Relaxed crystal structures

Sr3PdAs2 (Pnma), relaxed in r2SCAN+rVV10:
{"group": "Pnma", "cell": {"a": 12.202, "b": 4.505, "c": 12.017}, "sites": [["Sr", "4c", 0.0545, 0.25, 0.1242], ["Sr", "4c", 0.2172, 0.25, 0.8047], ["Sr", "4c", 0.3812, 0.25, 0.053], ["Pd", "4c", 0.1268, 0.25, 0.3672], ["As", "4c", 0.3058, 0.25, 0.492], ["As", "4c", 0.4822, 0.25, 0.8111]]}
